Relaxed structures: Pm-3m ZrIr3(100) on P4/mmm CoPt(001)

1 cell of ZrIr3(100) on 2 of CoPt(001), with [001] along [110]; the film is strained by −4.2% and −4.2% in the plane and +3.5% along its normal. The learned potential PET-MAD placed the film on the substrate, for up to three pairs of terminations. DFT then relaxed up to 6 Å on each side of the interface, with the rest of the substrate held and the rest of the film rigid, and the same atoms of each slab alone.

The strained slab of Pm-3m ZrIr3(100) alone (9 Ir and 3 Zr atoms), relaxed in r2SCAN+rVV10:
12
Lattice="2.6719 2.6719 0 -2.6719 2.6719 0 0 0 24" pbc="T T F"
Ir -1.338 1.34 6.827
Ir 1.334 1.34 6.827
Zr -0.001 0.004 8.854
Ir -0.002 2.676 8.865
Ir -1.337 1.34 10.9
Ir 1.334 1.34 10.9
Zr -0.002 0.005 12.939
Ir -0.002 2.676 12.966
Ir -1.335 1.339 14.991
Ir 1.336 1.338 14.99
Ir 0.001 2.675 16.969
Zr 0.002 0.005 17.083

The interface (8 Co, 9 Ir, 8 Pt and 3 Zr atoms), relaxed in r2SCAN+rVV10:
28
Lattice="2.6719 2.6719 0 -2.6719 2.6719 0 0 0 38.4" pbc="T T F"
Pt -1.336 1.336 6.709
Pt 1.336 1.336 6.709
Co 0 0 8.565
Co 0 2.672 8.565
Pt -1.336 1.336 10.42
Pt 1.336 1.336 10.42
Co 0 0 12.276
Co 0 2.672 12.276
Pt -1.336 1.336 14.131
Pt 1.336 1.336 14.131
Co 0 0 15.973
Co 0 2.672 15.97
Pt -1.336 1.336 17.819
Pt 1.336 1.336 17.788
Co 0 0 19.634
Co 0 2.672 19.635
Ir -1.336 1.336 21.534
Zr 1.336 1.336 21.674
Ir 0 0.001 23.655
Ir 0 2.672 23.656
Ir -1.336 1.337 25.712
Zr 1.336 1.337 25.704
Ir 0 0.001 27.763
Ir 0 2.673 27.763
Ir -1.336 1.337 29.808
Zr 1.337 1.337 29.78
Ir 0.003 2.67 31.77
Ir 0 5.343 31.769

The strained slab of Pm-3m ZrIr3(100) alone (9 Ir and 3 Zr atoms), relaxed in r2SCAN+rVV10:
12
Lattice="2.6719 2.6719 0 -2.6719 2.6719 0 0 0 24" pbc="T T F"
Zr 1.337 1.341 6.801
Ir 1.334 4.006 6.991
Ir 0 0.002 8.968
Ir 0 2.674 8.968
Ir -1.336 1.339 11.04
Zr 1.336 1.338 11.001
Ir 0 0.002 13.075
Ir 0 2.674 13.075
Ir -1.336 1.338 15.12
Zr 1.337 1.338 15.093
Ir 0 0.001 17.082
Ir 0.002 2.671 17.083

The interface (8 Co, 9 Ir, 8 Pt and 3 Zr atoms), relaxed in r2SCAN+rVV10:
28
Lattice="2.6719 2.6719 0 -2.6719 2.6719 0 0 0 38.4" pbc="T T F"
Co 0 0 6.615
Co 0 2.672 6.615
Pt -1.336 1.336 8.471
Pt 1.336 1.336 8.471
Co 0 0 10.326
Co 0 2.672 10.326
Pt -1.336 1.336 12.182
Pt 1.336 1.336 12.182
Co 0 0 14.038
Co 0 2.672 14.038
Pt -1.336 1.336 15.876
Pt 1.336 1.336 15.876
Co 0 0 17.722
Co 0 2.672 17.721
Pt -1.337 1.336 19.566
Pt 1.335 1.337 19.566
Ir -0.001 0.001 21.649
Zr -0.001 2.673 21.693
Ir -1.337 1.337 23.706
Ir 1.335 1.337 23.706
Ir -0.001 0.001 25.761
Zr -0.001 2.673 25.762
Ir -1.338 1.337 27.819
Ir 1.335 1.337 27.819
Zr -0.001 2.673 29.837
Ir -0.001 0.001 29.864
Ir -1.335 4.006 31.827
Ir 1.334 4.008 31.826
